Relaxed structures from a DFT study of a single Mo adatom on Mo(110) with Pd in a quarter of its top layer

They can include metastable forms and reference structures, such as a clean host or a free molecule. Learned potentials proposed many of the starting structures, and made any amorphous part.

A clean slab (Mo60Pd4), relaxed in r2SCAN+rVV10 with the first 32 atoms held:
64
Lattice="10.8887 0 0 -3.6296 10.266 0 0 0 22.2" pbc="T T F"
Mo 0 0 2
Mo 2.722 0 2
Mo 5.444 0 2
Mo 8.166 0 2
Mo -0.907 2.567 2
Mo 1.815 2.567 2
Mo 4.537 2.567 2
Mo 7.259 2.567 2
Mo -1.815 5.133 2
Mo 0.907 5.133 2
Mo 3.63 5.133 2
Mo 6.352 5.133 2
Mo -2.722 7.699 2
Mo 0 7.699 2
Mo 2.722 7.699 2
Mo 5.444 7.699 2
Mo 0.907 1.283 4.223
Mo 3.63 1.283 4.223
Mo 6.352 1.283 4.223
Mo 9.074 1.283 4.223
Mo 0 3.85 4.223
Mo 2.722 3.85 4.223
Mo 5.444 3.85 4.223
Mo 8.166 3.85 4.223
Mo -0.907 6.416 4.223
Mo 1.815 6.416 4.223
Mo 4.537 6.416 4.223
Mo 7.259 6.416 4.223
Mo -1.815 8.983 4.223
Mo 0.907 8.983 4.223
Mo 3.63 8.983 4.223
Mo 6.352 8.983 4.223
Mo 1.833 2.592 6.433
Mo 7.277 2.592 6.433
Mo 3.611 5.107 6.433
Mo 9.056 5.107 6.433
Mo 0.018 7.725 6.433
Mo 5.463 7.725 6.433
Mo 1.797 10.24 6.433
Mo 7.241 10.24 6.433
Mo 2.679 0.03 6.485
Mo 8.124 0.03 6.485
Mo -0.865 2.536 6.485
Mo 4.58 2.536 6.485
Mo 0.865 5.163 6.485
Mo 6.309 5.163 6.485
Mo -2.679 7.669 6.485
Mo 2.765 7.669 6.485
Mo 3.63 1.283 8.544
Mo 9.074 1.283 8.544
Mo 0 3.85 8.544
Mo 2.722 3.85 8.537
Mo 5.444 3.85 8.544
Mo 8.166 3.85 8.537
Mo 1.815 6.416 8.544
Mo 7.259 6.416 8.544
Mo -1.815 8.983 8.544
Mo 0.907 8.983 8.537
Mo 3.63 8.983 8.544
Mo 6.352 8.983 8.537
Pd 0.907 1.283 8.681
Pd 6.352 1.283 8.681
Pd -0.907 6.416 8.681
Pd 4.537 6.416 8.681

A clean slab (Mo60Pd4), relaxed in PBEsol with the first 32 atoms held:
64
Lattice="10.8412 0 0 -3.6138 10.2212 0 0 0 22.1032" pbc="T T F"
Mo 0 0 1.991
Mo 2.71 0 1.991
Mo 5.421 0 1.991
Mo 8.131 0 1.991
Mo -0.903 2.555 1.991
Mo 1.807 2.555 1.991
Mo 4.517 2.555 1.991
Mo 7.228 2.555 1.991
Mo -1.807 5.111 1.991
Mo 0.903 5.111 1.991
Mo 3.614 5.111 1.991
Mo 6.324 5.111 1.991
Mo -2.71 7.666 1.991
Mo 0 7.666 1.991
Mo 2.71 7.666 1.991
Mo 5.421 7.666 1.991
Mo 0.903 1.278 4.204
Mo 3.614 1.278 4.204
Mo 6.324 1.278 4.204
Mo 9.034 1.278 4.204
Mo 0 3.833 4.204
Mo 2.71 3.833 4.204
Mo 5.421 3.833 4.204
Mo 8.131 3.833 4.204
Mo -0.903 6.388 4.204
Mo 1.807 6.388 4.204
Mo 4.517 6.388 4.204
Mo 7.228 6.388 4.204
Mo -1.807 8.944 4.204
Mo 0.903 8.944 4.204
Mo 3.614 8.944 4.204
Mo 6.324 8.944 4.204
Mo 1.824 2.579 6.404
Mo 7.244 2.579 6.404
Mo 3.597 5.087 6.404
Mo 9.017 5.087 6.404
Mo 0.017 7.69 6.404
Mo 5.438 7.69 6.404
Mo 1.79 10.197 6.404
Mo 7.211 10.197 6.404
Mo 2.671 0.028 6.451
Mo 8.092 0.028 6.451
Mo -0.864 2.528 6.451
Mo 4.556 2.528 6.451
Mo 0.864 5.138 6.451
Mo 6.285 5.138 6.451
Mo -2.671 7.638 6.451
Mo 2.749 7.638 6.451
Mo 3.614 1.278 8.5
Mo 9.034 1.278 8.5
Mo 0 3.833 8.5
Mo 2.71 3.833 8.499
Mo 5.421 3.833 8.5
Mo 8.131 3.833 8.499
Mo 1.807 6.388 8.5
Mo 7.228 6.388 8.5
Mo -1.807 8.944 8.5
Mo 0.903 8.944 8.499
Mo 3.614 8.944 8.5
Mo 6.324 8.944 8.499
Pd 0.903 1.278 8.643
Pd 6.324 1.278 8.643
Pd -0.903 6.388 8.643
Pd 4.517 6.388 8.643

A clean slab (Mo60Pd4), relaxed in RPBE with the first 32 atoms held:
64
Lattice="10.9981 0 0 -3.666 10.3691 0 0 0 22.4231" pbc="T T F"
Mo 0 0 2.02
Mo 2.749 0 2.02
Mo 5.499 0 2.02
Mo 8.249 0 2.02
Mo -0.916 2.592 2.02
Mo 1.833 2.592 2.02
Mo 4.583 2.592 2.02
Mo 7.332 2.592 2.02
Mo -1.833 5.185 2.02
Mo 0.916 5.185 2.02
Mo 3.666 5.185 2.02
Mo 6.416 5.185 2.02
Mo -2.749 7.777 2.02
Mo 0 7.777 2.02
Mo 2.75 7.777 2.02
Mo 5.499 7.777 2.02
Mo 0.916 1.296 4.265
Mo 3.666 1.296 4.265
Mo 6.416 1.296 4.265
Mo 9.165 1.296 4.265
Mo 0 3.888 4.265
Mo 2.749 3.888 4.265
Mo 5.499 3.888 4.265
Mo 8.249 3.888 4.265
Mo -0.916 6.481 4.265
Mo 1.833 6.481 4.265
Mo 4.582 6.481 4.265
Mo 7.332 6.481 4.265
Mo -1.833 9.073 4.265
Mo 0.916 9.073 4.265
Mo 3.666 9.073 4.265
Mo 6.416 9.073 4.265
Mo 2.711 0.027 6.542
Mo 8.21 0.027 6.542
Mo -0.878 2.565 6.542
Mo 1.847 2.612 6.508
Mo 4.621 2.565 6.542
Mo 7.346 2.612 6.508
Mo 0.878 5.212 6.542
Mo 3.652 5.165 6.508
Mo 6.377 5.212 6.542
Mo 9.151 5.165 6.508
Mo -2.711 7.749 6.542
Mo 2.788 7.749 6.542
Mo 0.014 7.797 6.508
Mo 5.513 7.797 6.508
Mo 1.819 10.349 6.508
Mo 7.318 10.349 6.508
Mo 3.666 1.296 8.607
Mo 9.165 1.296 8.607
Mo 0 3.888 8.607
Mo 2.749 3.888 8.625
Mo 5.499 3.888 8.607
Mo 8.249 3.888 8.625
Mo 1.833 6.481 8.607
Mo 7.332 6.481 8.607
Mo -1.833 9.073 8.607
Mo 0.916 9.073 8.625
Mo 3.666 9.073 8.607
Mo 6.416 9.073 8.625
Pd 0.916 1.296 8.848
Pd 6.416 1.296 8.848
Pd -0.916 6.481 8.848
Pd 4.582 6.481 8.848
